Relaxed surfaces of Bi3CeIr4O14 (R-3m)

Miller indices refer to the conventional cell with roughly a = 7.3 Å, c = 17.9 Å. A slab's termination, or an adsorbate's site, needn't be the most stable one. Unless it was free, the lattice is the bulk crystal's, which may come from another functional.

A (10-11) slab (6 Bi, 2 Ce, 8 Ir and 28 O atoms), relaxed in r2SCAN with the first 19 atoms held:
44
Lattice="7.2953 0 0 -3.6476 6.3382 0 0 0 26.0586" pbc="T T F"
O 3.648 4.187 10.575
Ir 0 2.119 11.304
Ce 3.648 2.119 11.304
Bi -1.824 5.289 11.304
Bi 1.824 5.289 11.304
O 3.648 0.052 12.032
O 0 0.378 12.31
O -1.552 2.983 12.283
O 1.552 2.983 12.283
O 3.648 2.463 13.749
O -2.144 5.095 13.801
O 2.144 5.095 13.801
Ir 0 0 14.283
Bi 3.648 0 14.283
Ir -1.824 3.169 14.283
Ir 1.824 3.169 14.283
O 1.503 1.243 14.766
O 5.792 1.243 14.766
O 0 3.876 14.818
O 0 0.395 7.943
O -1.474 2.963 7.968
O 1.474 2.963 7.968
Bi 3.648 4.211 8.266
Ir 1.751 1.092 8.464
Ir 5.545 1.092 8.464
Ir 0 4.149 8.466
O 3.648 1.842 8.931
O -1.57 5.43 8.898
O 1.57 5.43 8.898
O 1.573 1.23 10.396
O 5.723 1.23 10.396
O 0 3.897 10.381
O 2.127 3.319 16.233
O 5.168 3.319 16.233
O 3.648 5.953 16.216
O 3.648 0.036 16.494
Ir 3.648 4.223 17.206
Bi 1.824 1.18 17.291
Bi 5.472 1.18 17.291
Ce 0 4.306 17.376
O 0 2.295 18.055
O 3.648 2.449 18.127
O -2.03 5.033 18.092
O 2.03 5.033 18.092

A (21-31) slab (15 Bi, 5 Ce, 20 Ir and 70 O atoms), relaxed in r2SCAN with the first 42 atoms held:
110
Lattice="7.3129 0 0 -3.6037 15.9178 0 0 0 27.2281" pbc="T T F"
O -1.792 10.868 11.538
Ir 1.837 2.096 11.729
Bi 5.493 2.096 11.729
Ir 0.035 10.055 11.729
Ir 3.692 10.055 11.729
O 1.863 9.241 11.921
O 0.328 0.914 12.337
O 3.359 0.881 12.295
O 5.537 6.679 12.524
O 1.81 6.256 12.624
Ce 0.018 5.027 12.913
Bi 3.674 5.027 12.913
O 3.394 11.647 12.949
O 0.363 11.657 12.897
Bi -1.784 12.986 12.913
Ir 1.872 12.986 12.913
O 0.35 14.325 12.877
O 3.381 14.315 12.929
O 5.538 3.798 13.202
O 1.811 3.376 13.302
O -0.293 9.141 13.489
O 3.989 9.173 13.531
O 5.485 0.814 13.905
Ir 0 0 14.096
Ir 3.656 0 14.096
Ir -1.802 7.959 14.096
Bi 1.855 7.959 14.096
O -1.776 15.104 14.288
O -0.28 6.745 14.662
O 4.002 6.777 14.704
O 1.898 12.542 14.891
O -1.829 12.12 14.991
O 0.315 4.271 15.244
O 0.328 1.603 15.264
O 3.359 1.593 15.316
Ir 1.837 2.932 15.28
Bi 5.493 2.932 15.28
O 3.346 4.26 15.296
Bi 0.035 10.89 15.28
Ce 3.692 10.89 15.28
O 1.899 9.661 15.569
O -1.828 9.239 15.669
O -1.874 10.46 7.81
O 2.015 10.745 7.908
Bi 5.745 1.513 8.093
O 0.269 0.139 8.296
O 3.286 2.647 8.261
O 0.389 2.694 8.251
Bi -0.075 9.143 8.263
Ce 3.627 9.319 8.322
O -0.322 15.902 8.311
Ir 1.858 1.353 8.379
O 1.949 7.912 8.393
O 5.445 7.736 8.589
O 0.342 13.212 8.841
O 3.366 13.262 8.859
O 1.853 4.954 9.256
Bi -1.7 12.096 9.282
Ir 3.615 4.14 9.433
Ir 1.893 12.089 9.397
O 5.518 3.34 9.513
Ir 0.075 4.192 9.472
O 0.356 10.859 9.928
O 5.45 0.588 9.982
O 3.426 10.952 10
O 1.862 0.82 10.223
Ce 0.092 15.016 10.202
Bi 3.672 14.957 10.265
Bi 1.892 7.053 10.375
Ir 5.497 7.156 10.538
O -0.317 8.49 10.515
O -0.279 5.828 10.609
O 4.002 5.793 10.554
O 3.964 8.446 10.562
O -1.745 13.904 10.793
O 1.795 13.365 10.954
O 0.281 3.311 11.203
O 3.376 3.285 11.167
O 3.42 15.034 15.802
O 0.319 15.062 15.836
O 1.871 6.683 16.262
Ir 3.67 5.836 16.444
Ir 0.053 5.868 16.408
Ir 1.876 14.039 16.493
Bi -1.753 13.988 16.592
O 5.536 5.045 16.696
O 1.816 2.439 17.168
O -0.199 7.51 17.34
O 3.363 13.103 17.341
O 3.947 7.476 17.391
O 0.423 13.136 17.406
O 5.494 2.378 17.486
Bi 0.014 0.91 17.74
Ir -1.782 8.606 17.694
Ce 3.672 0.947 17.786
O 1.826 15.455 17.916
O -1.707 15.579 18.046
O 3.36 4.824 18.091
O 0.406 4.909 18.087
Bi 1.885 8.321 18.082
O -1.776 12.042 18.119
Ir 0.053 11.446 18.155
Ir 3.708 11.441 18.17
O 1.88 10.782 18.284
O -0.342 9.639 18.413
O 4.078 9.624 18.422
Ir 1.878 3.683 18.611
Bi 5.767 4.023 18.81
O 3.319 2.408 19.242
O 0.242 2.645 19.252

A (10-14) slab (9 Bi, 3 Ce, 12 Ir and 42 O atoms), relaxed in r2SCAN with the first 32 atoms held:
66
Lattice="7.2953 0 0 0 10.3295 0 0 0 26.6186" pbc="T T F"
O 3.648 9.073 11.446
O 3.648 1.703 11.458
Ir 1.824 2.589 11.487
Ir 5.471 2.589 11.487
O 0 3.474 11.516
O 3.648 6.007 11.489
O 0 6.433 11.527
Bi 1.824 7.753 11.487
Bi 5.471 7.753 11.487
O 0 9.5 11.485
O 1.503 1.294 12.992
O 5.792 1.294 12.992
O 2.096 3.895 13.013
O 5.199 3.895 13.013
Ir 0 0 13.315
Bi 3.648 0 13.315
Ce 0 5.165 13.315
Ir 3.648 5.165 13.315
O 2.096 6.435 13.617
O 5.199 6.435 13.617
O 1.503 9.036 13.638
O 5.792 9.036 13.638
O 0 0.83 15.145
Bi 1.824 2.576 15.143
Bi 5.471 2.576 15.143
O 0 3.896 15.103
O 3.648 4.323 15.141
O 0 6.856 15.114
Ir 1.824 7.741 15.143
Ir 5.471 7.741 15.143
O 3.648 1.256 15.184
O 3.648 8.626 15.172
O 0 3.907 7.825
O 0 1.003 7.941
O 3.648 1.11 7.915
Bi 1.777 2.567 7.967
Bi 5.518 2.567 7.967
O 3.648 4.302 7.982
O 2.177 6.388 9.441
O 5.118 6.388 9.441
Bi 0 5.195 9.542
O 1.569 9.202 9.479
O 5.726 9.202 9.479
Ce 3.648 10.227 9.532
Ir 0 0.045 9.686
Ir 3.648 5.181 9.661
O 1.491 1.389 9.946
O 5.804 1.389 9.946
O 2.115 3.843 9.962
O 5.181 3.843 9.962
O 2.074 6.34 16.435
O 5.221 6.34 16.435
O 1.612 9.12 16.478
O 5.683 9.12 16.478
Ir 3.648 5.262 16.991
Bi 0 5.41 16.971
Ir 0 10.153 16.989
Ce 3.648 10.131 17.059
O 2.239 4.377 17.915
O 5.056 4.377 17.915
O 1.488 0.589 18.019
O 5.808 0.589 18.019
Ir 1.822 2.507 18.007
Ir 5.473 2.507 18.007
O 0 3.021 17.953
O 3.648 1.892 18.152

A (20-25) slab (15 Bi, 5 Ce, 20 Ir and 70 O atoms), relaxed in r2SCAN with the first 42 atoms held:
110
Lattice="7.2953 0 0 -3.6476 15.932 0 0 0 27.2318" pbc="T T F"
O 0 9.665 11.514
Ir 0 2.554 11.745
Ce 3.648 2.554 11.745
Ir -1.824 10.52 11.745
Ir 1.824 10.52 11.745
O 3.648 11.375 11.976
O 1.552 3.72 12.33
O 5.744 3.72 12.33
O 0 13.846 12.531
O 3.648 14.253 12.667
O 2.144 6.247 12.948
O 5.151 6.247 12.948
Bi 0 7.581 12.93
Ir 3.648 7.581 12.93
O 2.144 8.914 12.912
O 5.151 8.914 12.912
Bi -1.824 15.547 12.93
Bi 1.824 15.547 12.93
O 3.648 0.909 13.194
O 0 1.315 13.329
O -1.552 11.441 13.53
O 1.552 11.441 13.53
O 3.648 3.787 13.884
Ir 1.824 4.642 14.115
Ir 5.471 4.642 14.115
Ir 0 12.608 14.115
Ce 3.648 12.608 14.115
O 0 5.497 14.347
O -1.552 13.774 14.701
O 1.552 13.774 14.701
O 3.648 7.968 14.902
O 0 8.375 15.037
O 1.503 0.369 15.319
O 5.792 0.369 15.319
Ir 0 1.703 15.301
Bi 3.648 1.703 15.301
O 1.503 3.036 15.283
O 5.792 3.036 15.283
Bi -1.824 9.669 15.301
Bi 1.824 9.669 15.301
O 3.648 10.962 15.564
O 0 11.369 15.7
O 3.648 9.74 7.917
O 0 9.914 7.887
Bi 3.648 3.091 8.094
O 1.459 1.963 8.263
O 5.837 1.963 8.263
O 1.513 4.546 8.289
O 5.783 4.546 8.289
Bi -1.816 11.346 8.27
Bi 1.816 11.346 8.27
Ir 0 3.276 8.397
O 3.648 12.638 8.465
O 0 12.899 8.642
O 2.076 7.366 8.88
O 5.219 7.366 8.88
Ce 0 8.453 9.309
O 3.648 15.601 9.263
Ir 3.648 8.521 9.388
Ir 1.762 0.467 9.465
Ir 5.533 0.467 9.465
O 3.648 1.323 9.533
O -2.09 9.711 9.929
O 2.09 9.711 9.929
O 3.648 3.98 10.009
O 0 3.819 10.226
Bi 1.868 5.573 10.202
Bi 5.427 5.573 10.202
Bi 3.648 13.496 10.402
O -1.509 12.098 10.55
O 1.509 12.098 10.55
Ir 0 13.416 10.546
O -1.5 14.76 10.573
O 1.5 14.76 10.573
O 0 6.685 10.727
O 3.648 7.383 10.988
O 1.58 1.361 11.196
O 5.715 1.361 11.196
O 2.063 5.517 15.854
O 5.232 5.517 15.854
O 3.648 13.86 16.252
Ir -1.831 14.703 16.442
Ir 1.831 14.703 16.442
Ir 3.648 6.483 16.538
Ce 0 6.595 16.568
O 0 15.536 16.672
O 0 2.12 17.22
O 3.648 2.343 17.403
O 2.13 7.376 17.389
O 5.165 7.376 17.389
O -1.578 13.024 17.364
O 1.578 13.024 17.364
Bi 1.818 3.727 17.758
Bi 5.477 3.727 17.758
Ir 0 11.916 17.801
Bi 3.648 12.102 17.774
O 0 5.052 18.042
O 3.648 5.136 17.966
O 0 8.462 18.149
Ir -1.817 9.094 18.166
Ir 1.817 9.094 18.166
O 3.648 9.618 18.216
O -2.14 15.59 18.185
O 2.14 15.59 18.185
O -1.399 10.886 18.547
O 1.399 10.886 18.547
Ir 0 0.831 18.64
Ce 3.648 0.704 18.801
O 1.721 1.89 19.257
O 5.574 1.89 19.257

A (11-20) slab (9 Bi, 3 Ce, 12 Ir and 42 O atoms), relaxed in r2SCAN with the first 32 atoms held:
66
Lattice="7.3129 0 0 0.0351 10.3295 0 0 0 26.5229" pbc="T T F"
Ir 0 0 11.438
Ir 3.656 0 11.438
O 5.485 0.836 11.438
O 1.811 3.468 11.438
O 5.538 3.902 11.438
Ce 0.018 5.165 11.438
Bi 3.674 5.165 11.438
O 1.81 6.427 11.438
O 5.537 6.862 11.438
O 1.863 9.494 11.438
O 0.328 1.293 12.941
O 7.02 9.037 12.941
O 3.359 1.271 12.989
O 3.989 9.059 12.989
Ir 1.837 2.582 13.261
Bi 5.493 2.582 13.261
Bi 1.855 7.747 13.261
Ir 5.511 7.747 13.261
O 0.315 3.894 13.534
O 7.033 6.436 13.534
O 3.346 3.872 13.582
O 4.002 6.457 13.582
Bi 0 0 15.085
Ce 3.656 0 15.085
O 5.449 1.263 15.085
O 1.863 1.697 15.085
O 5.501 4.329 15.085
Ir 0.018 5.165 15.085
Ir 3.674 5.165 15.085
O 1.847 6.001 15.085
O 5.485 8.633 15.085
O 1.899 9.067 15.085
O 5.387 1.295 7.752
O 1.961 9.034 7.752
Bi 0 0 7.934
O 1.937 1.552 7.924
O 5.411 8.777 7.924
Ce 3.656 0 8.003
O 0.347 3.793 9.442
O 3.349 3.788 9.417
O 3.999 6.541 9.417
O 7.001 6.536 9.442
Bi 5.482 2.659 9.478
Bi 1.866 7.67 9.478
Ir 1.855 2.575 9.644
Ir 5.493 7.754 9.644
O 0.331 1.23 9.903
O 7.017 9.1 9.903
O 3.395 1.303 9.988
O 3.953 9.026 9.988
O 0.275 3.785 16.358
O 3.402 3.807 16.388
O 3.946 6.522 16.388
O 7.073 6.544 16.358
Ir 1.835 2.735 16.858
Ir 5.513 7.594 16.858
Bi 5.479 3.028 17.234
Bi 1.869 7.301 17.234
O 0.369 1.832 17.731
O 3.322 1.831 17.703
O 4.026 8.498 17.703
O 6.979 8.498 17.731
Ir 0 0 17.99
Ir 3.656 0 18.01
O 5.485 0.656 18
O 1.863 9.673 18

A (0001) slab (6 Bi, 2 Ce, 8 Ir and 28 O atoms), relaxed in r2SCAN with the first 18 atoms held:
44
Lattice="7.2953 0 0 -3.6476 6.3179 0 0 0 26.0484" pbc="T T F"
O -1.552 3.316 11.303
O 1.552 3.316 11.303
O 0 6.004 11.303
Ir 0 2.106 11.791
Ce 3.648 2.106 11.791
Ir -1.824 5.265 11.791
Ir 1.824 5.265 11.791
O 1.552 0.896 12.28
O 5.744 0.896 12.28
O 3.648 4.526 12.28
O 0 2.476 13.768
O -1.503 5.08 13.768
O 1.503 5.08 13.768
O 3.648 2.106 13.984
Bi 1.824 1.053 14.78
Bi 5.471 1.053 14.78
Ir 0 4.212 14.78
Bi 3.648 4.212 14.78
O 1.491 0.861 7.933
O 5.804 0.861 7.933
O 3.648 4.596 7.933
O 0 4.212 8.002
Ir 0 0 8.836
Bi -1.788 3.18 8.78
Bi 1.788 3.18 8.78
Bi 0 6.276 8.78
O 3.648 2.106 9.678
O 0 1.753 9.85
O -2.129 5.441 9.85
O 2.129 5.441 9.85
O 0 0 15.724
O -1.54 3.323 15.736
O 1.54 3.323 15.736
O 0 5.99 15.736
O 2.065 1.192 17.223
O 5.231 1.192 17.223
O 3.648 3.934 17.223
Ir -1.768 3.191 17.666
Ir 1.768 3.191 17.666
Ir 0 6.254 17.666
Ce 0 0 17.881
O 0 2.444 18.195
O -1.531 5.096 18.195
O 1.531 5.096 18.195

A (10-17) slab (15 Bi, 5 Ce, 20 Ir and 70 O atoms), relaxed in r2SCAN with the first 42 atoms held:
110
Lattice="7.2953 0 0 -3.6476 15.9078 0 0 0 27.2795" pbc="T T F"
O 0 14.677 11.579
Bi 0 5.855 11.755
Ir 3.648 5.855 11.755
Ir -1.824 13.809 11.755
Ir 1.824 13.809 11.755
O 3.648 12.94 11.93
O 2.144 4.67 12.367
O 5.151 4.67 12.367
O 0 10.481 12.539
O 3.648 10.057 12.599
Ir 0 0.828 12.942
Ce 3.648 0.828 12.942
O 1.552 2.133 12.944
O 5.744 2.133 12.944
Bi -1.824 8.782 12.942
Bi 1.824 8.782 12.942
O -2.096 15.431 12.94
O 2.096 15.431 12.94
O 3.648 7.083 13.345
O 0 7.507 13.285
O -1.503 12.894 13.517
O 1.503 12.894 13.517
O 0 4.624 13.954
Ir 1.824 3.756 14.129
Ir 5.471 3.756 14.129
Ir 0 11.71 14.129
Bi 3.648 11.71 14.129
O 3.648 2.887 14.304
O -1.503 10.525 14.741
O 1.503 10.525 14.741
O 0 0.428 14.913
O 3.648 0.004 14.973
O 2.096 5.378 15.314
O 5.199 5.378 15.314
Ce 0 6.683 15.316
Ir 3.648 6.683 15.316
O 2.096 7.988 15.318
O 5.199 7.988 15.318
Bi -1.824 14.637 15.316
Bi 1.824 14.637 15.316
O 0 12.938 15.72
O 3.648 13.362 15.659
O 0 14.265 7.875
O 3.648 14.544 7.941
Ce 0 5.233 8.187
O 2.158 6.464 8.196
O 5.137 6.464 8.196
O 1.989 3.965 8.289
O 5.307 3.965 8.289
Bi -1.808 12.989 8.286
Bi 1.808 12.989 8.286
Ir 3.648 5.174 8.358
O 3.648 11.595 8.559
O 0 11.365 8.656
O 1.488 1.08 8.853
O 5.807 1.08 8.853
O 3.648 8.728 9.266
Bi 0 15.816 9.336
Ir 3.648 15.828 9.402
Ir 1.882 7.924 9.461
Ir 5.413 7.924 9.461
O 0 7.107 9.587
O -2.121 14.631 9.972
O 2.121 14.631 9.972
O 0 4.318 10.115
O 3.648 4.612 10.192
Bi 1.784 2.817 10.265
Bi 5.511 2.817 10.265
Ce 3.648 10.839 10.454
Ir 0 10.891 10.547
O -1.545 12.209 10.534
O 1.545 12.209 10.534
O -1.535 9.565 10.615
O 1.535 9.565 10.615
O 3.648 1.738 10.904
O 0 1.124 10.997
O 2.12 7.05 11.185
O 5.175 7.05 11.185
O 1.53 2.855 15.812
O 5.765 2.855 15.812
O 3.648 10.423 16.211
Ir -1.845 9.605 16.461
Ir 1.845 9.605 16.461
Bi 3.648 1.811 16.624
Ir 0 1.909 16.564
O 0 8.792 16.774
O 3.648 6.213 17.198
O 1.47 0.979 17.426
O 5.825 0.979 17.426
O -1.638 11.271 17.433
O 1.638 11.271 17.433
O 0 6.154 17.456
Bi 1.848 4.675 17.792
Bi 5.447 4.675 17.792
Ce 3.648 12.319 17.795
Ir 0 12.365 17.765
O 0 3.247 17.983
O 0 15.665 18.004
O 3.648 3.396 18.124
O 2.182 8.647 18.157
O 5.114 8.647 18.157
Ir -1.821 15.149 18.152
Ir 1.821 15.149 18.152
O 3.648 14.569 18.444
Ir 3.648 7.432 18.649
O -1.474 13.319 18.616
O 1.474 13.319 18.616
Bi 0 7.781 18.831
O 2.093 6.33 19.278
O 5.202 6.33 19.278

A (02-21) slab (12 Bi, 4 Ce, 16 Ir and 56 O atoms), relaxed in r2SCAN with the first 34 atoms held:
88
Lattice="7.2953 0 0 -3.6476 12.1403 0 0 0 28.0242" pbc="T T F"
O 1.503 0.846 11.931
O 5.792 0.846 11.931
O 0 6.672 12.076
O 3.648 10.842 12.435
Ir 1.824 2.761 12.457
Ir 5.471 2.761 12.457
O 3.648 6.82 12.478
Ce 0 8.831 12.457
Ir 3.648 8.831 12.457
O 0 10.99 12.837
O 2.144 4.676 12.982
O 5.151 4.676 12.982
O 0 3.114 13.269
O -2.096 9.103 13.733
O 2.096 9.103 13.733
Bi 0 5.522 14.012
Ir 3.648 5.522 14.012
Bi -1.824 11.592 14.012
Bi 1.824 11.592 14.012
O 2.096 1.942 14.291
O 5.199 1.942 14.291
O 0 7.93 14.755
O 2.144 6.369 15.042
O 5.151 6.369 15.042
O 0 0.054 15.187
O 3.648 4.224 15.546
O 3.648 0.202 15.589
Ce 0 2.213 15.568
Ir 3.648 2.213 15.568
Ir -1.824 8.283 15.568
Ir 1.824 8.283 15.568
O 0 4.372 15.948
O -1.503 10.198 16.093
O 1.503 10.198 16.093
Bi 1.458 0.779 7.946
O 1.549 2.897 8.11
O 5.67 3.133 8.223
O -1.503 7.86 8.336
O 1.515 7.92 8.28
Ir 0.03 6.926 8.508
O 3.658 9.372 8.648
O 3.415 0.935 8.726
Ce 3.839 3.168 9.174
Ir -0.017 3.283 9.377
O -0.035 5.261 9.416
Ir -1.914 9.452 9.379
Ir 1.936 9.465 9.409
O 0.075 1.312 9.501
O 3.646 5.262 9.692
O -2.162 11.355 9.896
O 0.008 9.753 10.138
O 2.17 11.27 10.062
O 1.493 3.589 10.668
O 5.807 3.642 10.708
Bi 0.061 12.095 10.721
Bi 1.902 5.879 10.916
Bi 5.383 5.951 10.935
Ir 0.007 0.014 10.972
O -2.074 8.634 11.196
O 2.099 8.574 11.171
O 3.657 2.444 11.613
O 3.658 8.592 16.402
O 2.081 2.499 16.782
O 5.225 2.455 16.777
Ir 0 11.021 17.1
Bi 5.512 5.003 17.306
Bi 1.795 5.052 17.348
O -1.543 7.464 17.341
Bi 3.692 11.061 17.304
O 1.57 7.528 17.398
O -0.004 1.277 17.746
O -1.529 11.861 18.101
O 1.511 11.814 18.195
Ir 1.901 1.599 18.484
Ir 5.387 1.609 18.512
O -0.006 5.714 18.51
Ir -0.009 7.684 18.58
O 0.05 9.686 18.58
O 3.615 5.614 18.807
Ce 3.842 7.889 18.82
O 1.813 3.536 19.1
O 5.463 3.539 19.086
O 3.398 10.07 19.313
O 3.646 1.768 19.391
O -1.647 7.801 19.777
O 1.575 8.044 19.923
Bi 1.436 10.14 20.122
Bi 3.633 3.907 20.167
